Relaxed structures from a DFT study of these cases:
- isopropoxodimethylaluminium adsorbed on amorphous SiO2 with 4.1 OH per nm²
- the reaction O-H* + AlMe2(OiPr) → O-AlMe2* + iPrOH (AlMe2(OiPr) = isopropoxodimethylaluminium) on amorphous SiO2 with 4.1 OH per nm²
- the reaction O-H* + AlMe2(OiPr) → O-AlMe(OiPr)* + CH4 (AlMe2(OiPr) = isopropoxodimethylaluminium) on amorphous SiO2 with 4.1 OH per nm²
- the reaction AlMe2(OiPr) → AlC4H10O* + CH3* (AlMe2(OiPr) = isopropoxodimethylaluminium) on amorphous SiO2 with 4.1 OH per nm²

They can include metastable forms and reference structures, such as a clean host or a free molecule. Learned potentials proposed many of the starting structures, and made any amorphous part.

A slab (AlC4H21O61Si29), relaxed in r2SCAN+rVV10 with the first 34 atoms held:
116
Lattice="12.0481 0 0 -0.1842 12.0409 0 0 0 32.5" pbc="T T F"
H 6.495 8.504 6
H 1.397 2.37 6.221
H 5.891 4.253 6.189
H 11.44 11.547 6.236
O 0.269 11.59 6.618
O 0.771 2.226 6.933
O 8.161 3.645 7.092
H 10.634 4.226 7.212
Si 6.606 3.958 7.436
Si 6.571 8.685 7.449
Si 0.771 0.764 7.654
O 7.192 10.182 7.744
H 2.94 4.14 7.884
Si 9.444 3.98 8.027
O 5.941 2.668 8.148
O 7.549 7.546 8.092
O 5.076 8.57 8.086
O 2.237 0.405 8.21
O 6.488 5.182 8.481
O 9.145 0.083 8.704
O 11.695 0.874 8.784
O 9.067 5.368 8.81
O 3.884 10.753 8.875
O 9.703 2.679 8.951
Si 7.654 6.183 8.968
Si 7.948 10.878 9
Si 3.326 0.06 9.346
Si 10.2 1.178 9.301
Si 4.285 9.267 9.312
O 8.806 9.659 9.647
O 2.968 8.441 9.835
O 6.863 11.426 10.101
O 5.329 9.28 10.562
O 2.308 11.819 10.685
Si 2.989 4.291 9.33
O 2.976 5.887 9.458
O 4.476 1.166 9.665
Si 5.358 2.528 9.677
O 4.365 3.752 9.982
O 1.784 3.571 10.148
O 7.311 6.451 10.522
Si 2.844 7.018 10.573
O 10.308 1.076 10.903
O 6.492 2.675 10.861
Si 9.224 9.503 11.211
O 1.411 6.792 11.295
O 10.713 10.008 11.489
O 11.723 3.222 11.579
O 4.149 7.013 11.554
Si 1.294 3.289 11.673
O 9.005 7.994 11.718
Si 7.092 11.47 11.708
O 9.027 3.171 11.786
Si 10.43 2.329 11.931
Si 7.653 7.13 11.934
Si 4.948 8.397 11.905
Si 7.588 2.449 12.044
Si 2.025 0.277 12.147
O 7.86 0.872 12.065
O 8.229 10.409 12.102
O 1.974 1.909 12.222
O 0.344 11.79 12.363
O 6.4 8.007 12.498
O 1.69 4.557 12.628
O 5.861 11.2 12.719
Si 1.17 6.101 12.752
O 3.92 9.224 12.83
Si 11.484 10.545 12.805
O 7.971 6.054 13.091
O 11.7 6.137 13.333
O 0.297 9.272 13.287
O 2.767 11.601 13.273
O 10.642 1.773 13.418
O 7.23 2.772 13.625
O 1.968 7.123 13.744
O 10.483 11.156 13.944
Si 3.337 10.236 13.956
Si 1.162 8.413 14.365
Si 5.928 11.188 14.371
Si 10.299 0.612 14.494
H 7.812 4.18 14.571
O 8.695 0.695 14.716
Si 8.259 6.348 14.661
H 8.006 10.484 14.744
O 6.163 0.675 14.865
Si 7.412 1.685 14.905
Si 11.289 6.46 14.904
O 9.733 6.915 14.915
O 2.259 9.468 14.893
O 7.102 10.198 14.916
O 4.554 10.593 14.936
O 8.199 4.789 15.249
H 7.092 8.185 15.284
O 7.15 7.224 15.405
O 0.109 7.761 15.402
O 11.612 5.217 15.839
O 11.092 0.894 15.863
O 7.478 2.507 16.245
H 10.999 4.53 16.217
H 10.848 1.746 16.275
Al 8.367 3.843 16.892
O 10.09 3.423 17.001
H 0.385 2.239 17.718
H 0.552 4.004 17.761
H 6.632 5.268 18.079
C 0.104 3.146 18.259
C 10.645 3.281 18.342
C 7.658 4.963 18.3
H 8.24 5.882 18.421
H 10.238 1.167 18.481
H 10.399 4.193 18.901
C 10.006 2.084 19.025
H 8.918 2.184 19.081
H 0.52 3.077 19.265
H 7.643 4.471 19.276
H 10.381 1.984 20.045

A slab (AlC4H21O61Si29), relaxed in r2SCAN+rVV10 with the first 34 atoms held:
116
Lattice="12.0481 0 0 -0.1842 12.0409 0 0 0 32.5" pbc="T T F"
H 6.495 8.504 6
H 1.397 2.37 6.221
H 5.891 4.253 6.189
H 11.44 11.547 6.236
O 0.269 11.59 6.618
O 0.771 2.226 6.933
O 8.161 3.645 7.092
H 10.634 4.226 7.212
Si 6.606 3.958 7.436
Si 6.571 8.685 7.449
Si 0.771 0.764 7.654
O 7.192 10.182 7.744
H 2.94 4.14 7.884
Si 9.444 3.98 8.027
O 5.941 2.668 8.148
O 7.549 7.546 8.092
O 5.076 8.57 8.086
O 2.237 0.405 8.21
O 6.488 5.182 8.481
O 9.145 0.083 8.704
O 11.695 0.874 8.784
O 9.067 5.368 8.81
O 3.884 10.753 8.875
O 9.703 2.679 8.951
Si 7.654 6.183 8.968
Si 7.948 10.878 9
Si 3.326 0.06 9.346
Si 10.2 1.178 9.301
Si 4.285 9.267 9.312
O 8.806 9.659 9.647
O 2.968 8.441 9.835
O 6.863 11.426 10.101
O 5.329 9.28 10.562
O 2.308 11.819 10.685
Si 2.989 4.29 9.329
O 2.976 5.886 9.457
O 4.475 1.166 9.665
Si 5.358 2.527 9.677
O 4.366 3.753 9.982
O 1.785 3.569 10.148
O 7.311 6.45 10.523
Si 2.844 7.017 10.572
O 10.307 1.076 10.904
O 6.492 2.674 10.861
Si 9.223 9.503 11.211
O 1.41 6.792 11.293
O 10.712 10.008 11.49
O 11.723 3.223 11.576
O 4.15 7.012 11.552
Si 1.293 3.288 11.672
O 9.005 7.994 11.717
Si 7.091 11.469 11.708
O 9.026 3.171 11.785
Si 10.429 2.33 11.93
Si 7.654 7.13 11.933
Si 4.947 8.396 11.905
Si 7.587 2.449 12.045
Si 2.024 0.275 12.147
O 7.859 0.872 12.069
O 8.229 10.409 12.101
O 1.972 1.907 12.222
O 0.345 11.787 12.366
O 6.4 8.007 12.497
O 1.689 4.557 12.626
Si 1.169 6.101 12.749
O 5.859 11.199 12.718
O 3.92 9.222 12.831
Si 11.481 10.545 12.809
O 7.972 6.056 13.093
O 11.699 6.137 13.329
O 0.29 9.27 13.294
O 2.767 11.6 13.273
O 10.642 1.774 13.417
O 7.229 2.773 13.625
O 1.967 7.122 13.742
O 10.48 11.159 13.945
Si 3.336 10.233 13.956
Si 1.16 8.409 14.367
Si 5.927 11.187 14.37
Si 10.3 0.617 14.495
H 7.793 4.188 14.578
O 8.697 0.703 14.723
Si 8.255 6.355 14.663
H 8.007 10.488 14.744
O 6.164 0.674 14.862
Si 7.409 1.688 14.906
Si 11.289 6.451 14.903
O 9.733 6.908 14.92
O 2.258 9.465 14.893
O 7.104 10.2 14.915
O 4.554 10.592 14.936
O 8.175 4.799 15.257
H 7.098 8.204 15.277
O 7.151 7.243 15.4
O 0.111 7.75 15.404
O 11.61 5.197 15.822
O 11.1 0.897 15.861
O 7.467 2.51 16.246
H 10.988 4.534 16.23
H 10.861 1.748 16.275
Al 8.339 3.855 16.899
O 10.066 3.454 17.021
H 0.368 2.298 17.736
H 0.508 4.062 17.832
H 6.573 5.242 18.081
C 0.066 3.183 18.3
C 7.603 4.957 18.308
C 10.603 3.295 18.364
H 8.166 5.887 18.436
H 10.22 1.172 18.46
H 10.337 4.192 18.938
C 9.972 2.077 19.018
H 8.882 2.162 19.065
H 0.469 3.09 19.31
H 7.592 4.461 19.282
H 10.338 1.962 20.04

A slab (AlC5H25O61Si29), relaxed in r2SCAN+rVV10 with the first 34 atoms held:
121
Lattice="12.0481 0 0 -0.1842 12.0409 0 0 0 32.5" pbc="T T F"
H 6.495 8.504 6
H 1.397 2.37 6.221
H 5.891 4.253 6.189
H 11.44 11.547 6.236
O 0.269 11.59 6.618
O 0.771 2.226 6.933
O 8.161 3.645 7.092
H 10.634 4.226 7.212
Si 6.606 3.958 7.436
Si 6.571 8.685 7.449
Si 0.771 0.764 7.654
O 7.192 10.182 7.744
H 2.94 4.14 7.884
Si 9.444 3.98 8.027
O 5.941 2.668 8.148
O 7.549 7.546 8.092
O 5.076 8.57 8.086
O 2.237 0.405 8.21
O 6.488 5.182 8.481
O 9.145 0.083 8.704
O 11.695 0.874 8.784
O 9.067 5.368 8.81
O 3.884 10.753 8.875
O 9.703 2.679 8.951
Si 7.654 6.183 8.968
Si 7.948 10.878 9
Si 3.326 0.06 9.346
Si 10.2 1.178 9.301
Si 4.285 9.267 9.312
O 8.806 9.659 9.647
O 2.968 8.441 9.835
O 6.863 11.426 10.101
O 5.329 9.28 10.562
O 2.308 11.819 10.685
Si 3.013 4.297 9.331
O 3.009 5.892 9.469
O 4.47 1.164 9.658
Si 5.363 2.513 9.668
O 4.383 3.746 9.991
O 1.802 3.598 10.152
O 7.309 6.435 10.527
Si 2.846 7.024 10.579
O 6.525 2.607 10.809
O 10.343 1.089 10.902
Si 9.202 9.475 11.212
O 1.405 6.802 11.289
O 11.716 3.271 11.531
O 10.681 10.015 11.487
O 4.137 7.036 11.576
Si 1.281 3.32 11.663
O 9.009 7.959 11.714
Si 7.107 11.479 11.707
O 9.033 3.173 11.772
Si 10.445 2.358 11.913
Si 4.967 8.403 11.916
O 7.972 0.845 12.049
Si 7.608 2.415 12.004
Si 7.666 7.083 11.952
Si 2.012 0.297 12.138
O 8.171 10.342 12.103
O 1.952 1.933 12.215
O 0.333 11.809 12.369
O 6.408 7.967 12.517
O 1.648 4.586 12.639
O 5.871 11.31 12.735
Si 1.155 6.143 12.759
Si 11.428 10.593 12.8
O 3.986 9.258 12.866
O 7.978 5.992 13.1
H 4.026 4.496 13.156
O 0.24 9.336 13.329
O 2.779 11.64 13.255
O 10.719 1.833 13.404
O 11.698 6.189 13.363
O 7.121 2.734 13.514
H 5.703 4.879 13.538
O 1.954 7.192 13.728
C 4.683 4.917 13.917
O 10.356 11.234 13.861
Si 3.371 10.294 13.956
H 4.393 5.96 14.064
Si 1.162 8.487 14.364
Si 5.965 11.249 14.388
Si 10.331 0.697 14.487
H 8.002 10.316 14.521
Si 8.39 6.165 14.658
O 9.694 7.115 14.774
O 8.799 1.019 14.893
Si 7.398 1.852 14.881
Si 11.236 6.609 14.897
O 2.271 9.535 14.871
O 7.111 10.198 14.871
O 4.567 10.697 14.945
O 6.273 0.701 14.959
H 4.767 3.081 15.009
H 2.435 3.811 15.168
C 4.562 4.141 15.212
H 6.931 7.846 15.212
O 8.761 4.806 15.397
O 0.13 7.833 15.424
O 7.127 6.923 15.451
H 8.178 4.047 15.706
H 4.048 7.559 15.728
O 11.317 0.739 15.762
C 3.183 4.244 15.836
O 11.398 5.372 15.916
H 10.579 4.863 16.004
H 2.913 5.287 16.015
O 7.322 2.858 16.126
O 5.574 4.563 16.148
H 6.499 3.555 16.208
H 11.277 1.478 16.371
C 4.498 7.507 16.725
H 3.151 3.707 16.785
Al 5.917 6.169 16.84
H 4.865 8.513 16.955
H 3.678 7.317 17.425
H 7.833 5.127 18.198
C 7.099 5.92 18.365
H 7.658 6.829 18.608
H 6.544 5.644 19.267

A slab (H12O60Si29), relaxed in r2SCAN+rVV10 with the first 34 atoms held:
101
Lattice="12.0481 0 0 -0.1842 12.0409 0 0 0 32.5" pbc="T T F"
H 6.495 8.504 6
H 1.397 2.37 6.221
H 5.891 4.253 6.189
H 11.44 11.547 6.236
O 0.269 11.59 6.618
O 0.771 2.226 6.933
O 8.161 3.645 7.092
H 10.634 4.226 7.212
Si 6.606 3.958 7.436
Si 6.571 8.685 7.449
Si 0.771 0.764 7.654
O 7.192 10.182 7.744
H 2.94 4.14 7.884
Si 9.444 3.98 8.027
O 5.941 2.668 8.148
O 7.549 7.546 8.092
O 5.076 8.57 8.086
O 2.237 0.405 8.21
O 6.488 5.182 8.481
O 9.145 0.083 8.704
O 11.695 0.874 8.784
O 9.067 5.368 8.81
O 3.884 10.753 8.875
O 9.703 2.679 8.951
Si 7.654 6.183 8.968
Si 7.948 10.878 9
Si 3.326 0.06 9.346
Si 10.2 1.178 9.301
Si 4.285 9.267 9.312
O 8.806 9.659 9.647
O 2.968 8.441 9.835
O 6.863 11.426 10.101
O 5.329 9.28 10.562
O 2.308 11.819 10.685
Si 3.015 4.297 9.329
O 3.014 5.893 9.456
O 4.472 1.164 9.66
Si 5.362 2.516 9.668
O 4.387 3.75 9.988
O 1.812 3.588 10.153
O 7.314 6.423 10.531
Si 2.849 7.019 10.572
O 6.523 2.616 10.815
O 10.337 1.092 10.903
Si 9.2 9.467 11.214
O 1.408 6.781 11.274
O 11.731 3.271 11.536
O 10.682 9.995 11.502
O 4.137 7.025 11.572
Si 1.3 3.312 11.669
O 8.997 7.957 11.712
Si 7.106 11.483 11.702
O 9.038 3.18 11.761
Si 10.452 2.367 11.905
Si 4.961 8.397 11.91
Si 7.612 2.437 12.003
Si 7.653 7.076 11.964
Si 2.006 0.279 12.142
O 7.945 0.858 12.073
O 8.183 10.361 12.104
O 1.948 1.913 12.219
O 0.326 11.788 12.372
O 6.408 7.996 12.494
O 1.69 4.572 12.641
Si 1.17 6.122 12.747
O 5.858 11.297 12.714
Si 11.425 10.573 12.815
O 3.968 9.253 12.85
O 7.934 6.023 13.147
O 11.708 6.156 13.336
O 2.759 11.615 13.268
O 10.708 1.839 13.399
O 0.231 9.323 13.369
O 7.152 2.773 13.529
O 1.965 7.177 13.708
O 10.352 11.228 13.872
Si 3.357 10.265 13.958
Si 1.161 8.443 14.375
H 7.992 10.297 14.403
Si 5.953 11.23 14.36
Si 10.339 0.696 14.476
Si 8.263 6.391 14.714
O 9.699 7.161 14.728
Si 7.396 1.823 14.832
O 7.136 10.226 14.844
O 6.261 0.69 14.93
O 8.799 1.009 14.889
Si 11.197 6.572 14.854
O 2.278 9.488 14.888
O 4.567 10.672 14.937
H 7.007 8.219 15.177
O 7.11 7.282 15.393
O 0.142 7.748 15.421
O 8.524 5.044 15.566
O 11.324 0.775 15.752
H 7.852 4.386 15.81
O 11.254 5.293 15.839
H 10.368 4.929 15.995
H 11.502 1.634 16.142
O 7.219 2.827 16.103
H 7.007 2.448 16.957

A slab (H12O60Si29), relaxed in r2SCAN+rVV10 with the first 34 atoms held:
101
Lattice="12.0481 0 0 -0.1842 12.0409 0 0 0 32.5" pbc="T T F"
H 6.495 8.504 6
H 1.397 2.37 6.221
H 5.891 4.253 6.189
H 11.44 11.547 6.236
O 0.269 11.59 6.618
O 0.771 2.226 6.933
O 8.161 3.645 7.092
H 10.634 4.226 7.212
Si 6.606 3.958 7.436
Si 6.571 8.685 7.449
Si 0.771 0.764 7.654
O 7.192 10.182 7.744
H 2.94 4.14 7.884
Si 9.444 3.98 8.027
O 5.941 2.668 8.148
O 7.549 7.546 8.092
O 5.076 8.57 8.086
O 2.237 0.405 8.21
O 6.488 5.182 8.481
O 9.145 0.083 8.704
O 11.695 0.874 8.784
O 9.067 5.368 8.81
O 3.884 10.753 8.875
O 9.703 2.679 8.951
Si 7.654 6.183 8.968
Si 7.948 10.878 9
Si 3.326 0.06 9.346
Si 10.2 1.178 9.301
Si 4.285 9.267 9.312
O 8.806 9.659 9.647
O 2.968 8.441 9.835
O 6.863 11.426 10.101
O 5.329 9.28 10.562
O 2.308 11.819 10.685
Si 2.955 4.266 9.341
O 2.936 5.862 9.496
Si 5.336 2.525 9.638
O 4.455 1.165 9.662
O 4.332 3.73 9.99
O 1.747 3.514 10.143
O 7.391 6.437 10.55
O 6.579 2.658 10.64
Si 2.891 7.017 10.594
O 10.309 1.094 10.909
Si 9.238 9.493 11.187
O 10.854 9.795 11.316
O 1.492 6.817 11.392
O 4.21 7.025 11.542
Si 1.26 3.248 11.676
O 11.696 3.191 11.662
Si 7.185 11.542 11.721
O 8.989 3.225 11.785
O 9.03 8.023 11.752
Si 7.51 2.545 11.949
Si 5.013 8.408 11.914
Si 10.349 2.332 11.981
Si 7.706 7.098 11.994
O 8.478 10.604 12.036
O 7.852 0.978 12.112
Si 2.099 0.259 12.176
O 1.917 1.856 12.249
Si -0.082 10.146 12.34
O 0.405 11.625 12.389
O 6.462 8.028 12.471
O 1.765 4.489 12.608
O 5.994 11.177 12.729
Si 1.305 6.034 12.811
O 3.997 9.227 12.859
O 6.715 3.046 13.249
O 8.034 6.122 13.219
O 0.591 9.016 13.152
O 2.833 11.589 13.284
O 11.847 6.093 13.392
O 10.471 1.769 13.466
O 2.186 6.968 13.837
Si 3.536 10.28 13.999
Si 1.439 8.286 14.428
Si 6.19 11.318 14.413
O 6.295 0.874 14.73
Si 6.854 2.373 14.747
Si 8.29 6.598 14.789
Si 11.387 6.469 14.938
O 9.873 6.963 14.883
O 2.422 9.462 14.894
O 7.465 10.579 14.929
O 4.74 10.728 14.928
Si 9.843 1.543 14.958
O 8.458 2.401 15.068
H 7.499 8.793 15.115
O 7.38 7.817 15.243
H 8.686 11.448 15.175
O 9.527 12.039 15.298
O 0.276 7.757 15.399
H 8.472 4.523 15.625
O 7.94 5.321 15.736
O 6.019 3.226 15.818
H 11.418 4.337 15.814
O 10.932 2.33 15.907
O 11.685 5.259 15.945
H 6.331 4.13 15.966
H 11.011 2.024 16.814

A slab (AlC5H25O61Si29), relaxed in r2SCAN+rVV10 with the first 34 atoms held:
121
Lattice="12.0481 0 0 -0.1842 12.0409 0 0 0 32.5" pbc="T T F"
H 6.495 8.504 6
H 1.397 2.37 6.221
H 5.891 4.253 6.189
H 11.44 11.547 6.236
O 0.269 11.59 6.618
O 0.771 2.226 6.933
O 8.161 3.645 7.092
H 10.634 4.226 7.212
Si 6.606 3.958 7.436
Si 6.571 8.685 7.449
Si 0.771 0.764 7.654
O 7.192 10.182 7.744
H 2.94 4.14 7.884
Si 9.444 3.98 8.027
O 5.941 2.668 8.148
O 7.549 7.546 8.092
O 5.076 8.57 8.086
O 2.237 0.405 8.21
O 6.488 5.182 8.481
O 9.145 0.083 8.704
O 11.695 0.874 8.784
O 9.067 5.368 8.81
O 3.884 10.753 8.875
O 9.703 2.679 8.951
Si 7.654 6.183 8.968
Si 7.948 10.878 9.001
Si 3.326 0.06 9.347
Si 10.2 1.178 9.301
Si 4.285 9.267 9.312
O 8.806 9.659 9.647
O 2.968 8.441 9.835
O 6.863 11.426 10.101
O 5.329 9.28 10.562
O 2.308 11.819 10.685
Si 2.953 4.275 9.346
O 3 5.873 9.482
Si 5.324 2.517 9.622
O 4.474 1.15 9.655
O 4.318 3.708 10.003
O 1.729 3.567 10.168
O 6.606 2.654 10.579
O 7.396 6.434 10.553
Si 2.895 7.018 10.589
O 10.286 1.107 10.918
Si 9.334 9.524 11.177
O 10.903 9.825 11.342
O 1.504 6.73 11.368
O 4.197 7.046 11.569
Si 1.277 3.229 11.701
O 11.701 3.174 11.73
Si 7.216 11.56 11.702
O 8.988 3.253 11.788
O 9.043 8.051 11.751
Si 7.507 2.573 11.892
Si 5.023 8.414 11.918
Si 10.339 2.337 11.978
Si 7.73 7.132 11.972
O 8.464 10.595 12.028
O 7.843 1.01 12.123
Si 2.02 0.211 12.166
O 1.931 1.839 12.232
O 0.374 11.649 12.447
O 6.477 8.036 12.476
O 1.766 4.454 12.669
Si 11.716 10.207 12.708
Si 1.328 6.01 12.81
O 6.035 11.248 12.766
O 4.092 9.264 12.911
O 0.819 9.067 12.961
O 6.641 3.124 13.136
O 8.044 6.15 13.217
O 2.849 11.617 13.268
O 11.85 6.06 13.392
O 10.355 1.778 13.501
O 2.189 6.952 13.837
Si 3.525 10.325 13.99
H 9.913 11.114 14.042
C 10.618 10.299 14.165
Si 1.472 8.363 14.276
H 10.055 9.377 14.311
Si 6.097 11.51 14.393
Si 6.769 2.585 14.665
O 6.334 1.04 14.755
Si 8.294 6.615 14.772
Si 11.413 6.583 14.873
O 9.874 6.988 14.894
O 2.478 9.461 14.906
O 4.721 10.858 14.933
Si 9.757 1.907 14.989
O 8.376 2.749 15
O 7.377 10.758 15.047
H 7.523 8.774 15.09
H 11.194 10.486 15.073
O 7.388 7.834 15.274
O 0.28 7.873 15.288
H 8.1 11.299 15.416
H 8.363 4.542 15.607
O 5.887 3.423 15.704
O 7.919 5.386 15.764
H 0.983 0.263 15.919
O 9.686 0.567 15.852
H 11.216 3.571 15.944
H 6.205 4.318 15.893
O 11.686 5.329 15.913
O 10.867 2.657 15.991
H 11.939 5.574 16.808
C 0.606 0.183 16.944
Al 10.907 0.994 17.127
H 0.416 11.16 17.199
H 1.347 0.652 17.596
H 8.473 3.147 17.703
H 7.758 0.736 17.872
O 10.297 1.34 18.662
C 8.709 3.157 18.771
C 7.969 0.761 18.945
H 9.534 3.85 18.94
C 9.079 1.758 19.241
H 7.83 3.531 19.3
H 8.077 11.8 19.263
H 7.048 1.034 19.465
H 9.241 1.789 20.327
